Relaxed surfaces of CoIr5 (Cmmm)

Miller indices refer to the conventional cell with roughly a = 3.8 Å, b = 11.5 Å, c = 3.8 Å. A slab's termination, or an adsorbate's site, needn't be the most stable one. Unless it was free, the lattice is the bulk crystal's, which may come from another functional.

A (131) slab (8 Co and 40 Ir atoms), relaxed in RPBE:
48
Lattice="7.1855 0 0 -2.0371 10.6752 0 0 0 21.0113" pbc="T T F"
Ir 0.534 1.493 7.192
Ir 5.134 2.395 7.235
Ir 2.602 3.276 7.247
Ir -0.004 4.166 7.238
Ir 4.597 5.039 7.231
Ir -0.485 6.831 7.192
Ir 4.115 7.732 7.235
Ir 1.584 8.614 7.247
Ir -1.023 9.504 7.238
Ir 3.579 10.377 7.231
Co 3.097 0.622 7.278
Co 2.078 5.96 7.278
Ir 7.179 0.024 9.399
Ir 4.612 0.904 9.41
Ir 2.058 1.793 9.391
Ir 6.655 2.678 9.42
Co 4.111 3.575 9.403
Ir 1.574 4.47 9.405
Ir 6.161 5.362 9.399
Ir 3.594 6.242 9.41
Ir 1.04 7.131 9.391
Ir 5.636 8.016 9.42
Co 3.093 8.912 9.403
Ir 0.556 9.807 9.405
Ir 1.508 0.311 11.606
Co 6.156 1.206 11.609
Ir 3.612 2.102 11.591
Ir 1.024 2.987 11.62
Ir 5.655 3.876 11.601
Ir 3.088 4.756 11.613
Ir 0.489 5.648 11.606
Co 5.138 6.543 11.609
Ir 2.594 7.44 11.591
Ir 0.005 8.325 11.62
Ir 4.636 9.214 11.601
Ir 2.069 10.094 11.613
Co -0.015 4.158 13.733
Co -1.033 9.496 13.733
Ir 3.086 0.614 13.773
Ir 0.48 1.504 13.764
Ir 5.134 2.386 13.777
Ir 2.548 3.287 13.82
Ir 4.652 5.079 13.78
Ir 2.068 5.952 13.773
Ir -0.539 6.842 13.764
Ir 4.115 7.723 13.777
Ir 1.529 8.625 13.82
Ir 3.633 10.416 13.78

A (131) slab with H added as an adsorbate (8 Co, 1 H and 40 Ir atoms, net moment 0.1 μB), relaxed in RPBE with the first 24 atoms held:
49
Lattice="7.1855 0 0 -2.0371 10.6752 0 0 0 21.0113" pbc="T T F"
Ir 0.534 1.493 5.942
Ir -0.485 6.831 5.942
Co 3.097 0.622 6.028
Ir 5.134 2.395 5.985
Ir 2.602 3.276 5.997
Ir -0.004 4.166 5.988
Ir 4.597 5.039 5.981
Co 2.078 5.96 6.028
Ir 4.115 7.732 5.985
Ir 1.584 8.614 5.997
Ir -1.023 9.504 5.988
Ir 3.579 10.377 5.981
Ir 7.179 0.024 8.149
Ir 2.058 1.793 8.141
Ir 6.161 5.362 8.149
Ir 1.04 7.131 8.141
Ir 4.612 0.904 8.16
Ir 6.655 2.678 8.17
Co 4.111 3.575 8.153
Ir 1.574 4.47 8.155
Ir 3.594 6.242 8.16
Ir 5.636 8.016 8.17
Co 3.093 8.912 8.153
Ir 0.556 9.807 8.155
Ir 3.608 2.105 10.34
Ir 2.592 7.434 10.341
Ir 4.633 9.214 10.346
Ir 1.506 0.31 10.354
Co 6.154 1.207 10.357
Ir 1.024 2.988 10.373
Ir 5.653 3.878 10.354
Ir 3.079 4.759 10.367
Ir 0.489 5.648 10.361
Co 5.137 6.545 10.359
Ir 0.006 8.326 10.365
Ir 2.066 10.092 10.358
Ir 3.085 0.614 12.518
Ir 0.472 1.481 12.509
Ir 5.136 2.381 12.524
Co -0.041 4.147 12.49
Ir 4.666 5.083 12.527
Ir -0.555 6.864 12.51
Ir 4.114 7.729 12.527
Co -1.038 9.496 12.481
Ir 3.63 10.414 12.526
Ir 2.565 3.261 12.604
Ir 2.071 5.98 12.553
Ir 1.523 8.628 12.565
H 1.655 4.518 13.571

A (131) slab with H added as an adsorbate (8 Co, 1 H and 40 Ir atoms), relaxed in RPBE with the first 24 atoms held:
49
Lattice="7.1855 0 0 -2.0371 10.6752 0 0 0 21.0113" pbc="T T F"
Ir 0.534 1.493 5.942
Ir -0.485 6.831 5.942
Co 3.097 0.622 6.028
Ir 5.134 2.395 5.985
Ir 2.602 3.276 5.997
Ir -0.004 4.166 5.988
Ir 4.597 5.039 5.981
Co 2.078 5.96 6.028
Ir 4.115 7.732 5.985
Ir 1.584 8.614 5.997
Ir -1.023 9.504 5.988
Ir 3.579 10.377 5.981
Ir 7.179 0.024 8.149
Ir 2.058 1.793 8.141
Ir 6.161 5.362 8.149
Ir 1.04 7.131 8.141
Ir 4.612 0.904 8.16
Ir 6.655 2.678 8.17
Co 4.111 3.575 8.153
Ir 1.574 4.47 8.155
Ir 3.594 6.242 8.16
Ir 5.636 8.016 8.17
Co 3.093 8.912 8.153
Ir 0.556 9.807 8.155
Ir 3.61 2.1 10.342
Ir 5.655 3.876 10.349
Ir 2.593 7.44 10.339
Ir 4.636 9.215 10.347
Ir 1.507 0.313 10.362
Co 6.157 1.208 10.351
Ir 1.026 2.987 10.375
Ir 3.083 4.753 10.358
Ir 0.489 5.647 10.357
Co 5.14 6.545 10.355
Ir 0.006 8.327 10.368
Ir 2.063 10.099 10.36
Ir 3.112 0.593 12.543
Ir 0.446 1.496 12.542
Ir 5.147 2.392 12.519
Co -0.025 4.172 12.482
Ir 4.653 5.085 12.525
Ir 2.072 5.958 12.52
Ir -0.537 6.844 12.511
Ir 4.118 7.722 12.522
Co -1.036 9.484 12.482
Ir 3.634 10.413 12.521
Ir 2.57 3.321 12.595
Ir 1.535 8.621 12.567
H 1.977 1.77 13.568

A (131) slab with H added as an adsorbate (8 Co, 1 H and 40 Ir atoms), relaxed in RPBE with the first 24 atoms held:
49
Lattice="7.1855 0 0 -2.0371 10.6752 0 0 0 21.0113" pbc="T T F"
Ir 0.534 1.493 5.942
Ir -0.485 6.831 5.942
Co 3.097 0.622 6.028
Ir 5.134 2.395 5.985
Ir 2.602 3.276 5.997
Ir -0.004 4.166 5.988
Ir 4.597 5.039 5.981
Co 2.078 5.96 6.028
Ir 4.115 7.732 5.985
Ir 1.584 8.614 5.997
Ir -1.023 9.504 5.988
Ir 3.579 10.377 5.981
Ir 7.179 0.024 8.149
Ir 2.058 1.793 8.141
Ir 6.161 5.362 8.149
Ir 1.04 7.131 8.141
Ir 4.612 0.904 8.16
Ir 6.655 2.678 8.17
Co 4.111 3.575 8.153
Ir 1.574 4.47 8.155
Ir 3.594 6.242 8.16
Ir 5.636 8.016 8.17
Co 3.093 8.912 8.153
Ir 0.556 9.807 8.155
Ir 3.613 2.104 10.339
Ir 2.595 7.438 10.339
Ir 4.636 9.213 10.346
Ir 1.508 0.309 10.355
Co 6.157 1.21 10.352
Ir 1.022 2.987 10.371
Ir 5.648 3.877 10.355
Ir 3.087 4.754 10.36
Ir 0.484 5.646 10.361
Co 5.141 6.54 10.352
Ir 0.007 8.327 10.364
Ir 2.071 10.095 10.356
Ir 3.091 0.608 12.521
Ir 0.496 1.485 12.512
Co 0.008 4.167 12.498
Ir 2.07 5.954 12.523
Ir -0.531 6.868 12.509
Ir 4.114 7.722 12.52
Co -1.031 9.498 12.479
Ir 3.638 10.417 12.523
Ir 5.141 2.349 12.568
Ir 2.536 3.285 12.564
Ir 4.646 5.114 12.573
Ir 1.531 8.628 12.565
H 5.502 3.844 13.54

A (131) slab with S added as an adsorbate (8 Co, 40 Ir and 1 S atoms), relaxed in RPBE with the first 24 atoms held:
49
Lattice="7.1855 0 0 -2.0371 10.6752 0 0 0 21.0113" pbc="T T F"
Ir 0.534 1.493 5.942
Ir -0.485 6.831 5.942
Co 3.097 0.622 6.028
Ir 5.134 2.395 5.985
Ir 2.602 3.276 5.997
Ir -0.004 4.166 5.988
Ir 4.597 5.039 5.981
Co 2.078 5.96 6.028
Ir 4.115 7.732 5.985
Ir 1.584 8.614 5.997
Ir -1.023 9.504 5.988
Ir 3.579 10.377 5.981
Ir 7.179 0.024 8.149
Ir 2.058 1.793 8.141
Ir 6.161 5.362 8.149
Ir 1.04 7.131 8.141
Ir 4.612 0.904 8.16
Ir 6.655 2.678 8.17
Co 4.111 3.575 8.153
Ir 1.574 4.47 8.155
Ir 3.594 6.242 8.16
Ir 5.636 8.016 8.17
Co 3.093 8.912 8.153
Ir 0.556 9.807 8.155
Ir 3.612 2.097 10.342
Ir 5.654 3.878 10.349
Co 5.131 6.54 10.342
Ir 2.587 7.429 10.349
Ir 4.634 9.207 10.349
Ir 1.509 0.306 10.355
Co 6.158 1.203 10.353
Ir 1.026 2.989 10.367
Ir 3.085 4.764 10.352
Ir 0.491 5.653 10.362
Ir 0.01 8.316 10.374
Ir 2.066 10.085 10.356
Ir 3.091 0.617 12.516
Ir 0.483 1.501 12.511
Ir 5.142 2.381 12.521
Co -0.024 4.113 12.477
Ir 4.649 5.067 12.514
Ir 4.159 7.735 12.514
Co -1.063 9.533 12.479
Ir 3.627 10.419 12.519
Ir 2.563 3.273 12.561
Ir 2.095 5.915 12.599
Ir -0.576 6.822 12.597
Ir 1.55 8.668 12.654
S 1.002 7.092 14.256

A (131) slab with S added as an adsorbate (8 Co, 40 Ir and 1 S atoms, net moment 0.2 μB), relaxed in RPBE with the first 24 atoms held:
49
Lattice="7.1855 0 0 -2.0371 10.6752 0 0 0 21.0113" pbc="T T F"
Ir 0.534 1.493 5.942
Ir -0.485 6.831 5.942
Co 3.097 0.622 6.028
Ir 5.134 2.395 5.985
Ir 2.602 3.276 5.997
Ir -0.004 4.166 5.988
Ir 4.597 5.039 5.981
Co 2.078 5.96 6.028
Ir 4.115 7.732 5.985
Ir 1.584 8.614 5.997
Ir -1.023 9.504 5.988
Ir 3.579 10.377 5.981
Ir 7.179 0.024 8.149
Ir 2.058 1.793 8.141
Ir 6.161 5.362 8.149
Ir 1.04 7.131 8.141
Ir 4.612 0.904 8.16
Ir 6.655 2.678 8.17
Co 4.111 3.575 8.153
Ir 1.574 4.47 8.155
Ir 3.594 6.242 8.16
Ir 5.636 8.016 8.17
Co 3.093 8.912 8.153
Ir 0.556 9.807 8.155
Ir 1.506 0.304 10.349
Ir 3.614 2.103 10.331
Co 5.139 6.545 10.349
Co 6.154 1.206 10.361
Ir 1.02 2.991 10.366
Ir 5.651 3.883 10.355
Ir 3.095 4.766 10.373
Ir 0.486 5.649 10.361
Ir 2.604 7.436 10.351
Ir -0.002 8.319 10.374
Ir 4.634 9.205 10.355
Ir 2.067 10.093 10.351
Ir 3.08 0.615 12.514
Ir 0.478 1.503 12.509
Ir 5.132 2.372 12.518
Co 0.013 4.134 12.477
Ir 2.039 5.939 12.519
Co -1.028 9.539 12.474
Ir 3.624 10.424 12.525
Ir 2.548 3.269 12.563
Ir 4.617 5.005 12.623
Ir -0.461 6.855 12.594
Ir 4.07 7.784 12.624
Ir 1.536 8.646 12.563
S 5.16 6.554 14.239

A (131) slab with S added as an adsorbate (8 Co, 40 Ir and 1 S atoms, net moment 1 μB), relaxed in RPBE with the first 24 atoms held:
49
Lattice="7.1855 0 0 -2.0371 10.6752 0 0 0 21.0113" pbc="T T F"
Ir 0.534 1.493 5.942
Ir -0.485 6.831 5.942
Co 3.097 0.622 6.028
Ir 5.134 2.395 5.985
Ir 2.602 3.276 5.997
Ir -0.004 4.166 5.988
Ir 4.597 5.039 5.981
Co 2.078 5.96 6.028
Ir 4.115 7.732 5.985
Ir 1.584 8.614 5.997
Ir -1.023 9.504 5.988
Ir 3.579 10.377 5.981
Ir 7.179 0.024 8.149
Ir 2.058 1.793 8.141
Ir 6.161 5.362 8.149
Ir 1.04 7.131 8.141
Ir 4.612 0.904 8.16
Ir 6.655 2.678 8.17
Co 4.111 3.575 8.153
Ir 1.574 4.47 8.155
Ir 3.594 6.242 8.16
Ir 5.636 8.016 8.17
Co 3.093 8.912 8.153
Ir 0.556 9.807 8.155
Ir 3.61 2.109 10.34
Ir 2.589 7.431 10.336
Ir 4.629 9.213 10.346
Ir 1.505 0.313 10.352
Co 6.15 1.209 10.353
Ir 1.028 2.992 10.372
Ir 5.656 3.881 10.357
Ir 3.074 4.762 10.375
Ir 0.494 5.649 10.358
Co 5.136 6.546 10.359
Ir 0.003 8.326 10.361
Ir 2.065 10.095 10.357
Ir 3.085 0.615 12.514
Ir 0.457 1.453 12.506
Ir 5.121 2.389 12.518
Co -0.037 4.154 12.525
Ir 4.689 5.086 12.524
Ir -0.576 6.891 12.506
Ir 4.096 7.727 12.525
Co -1.038 9.499 12.478
Ir 3.624 10.416 12.526
Ir 2.062 5.994 12.599
Ir 1.517 8.637 12.558
Ir 2.56 3.239 12.651
S 1.373 4.473 14.183
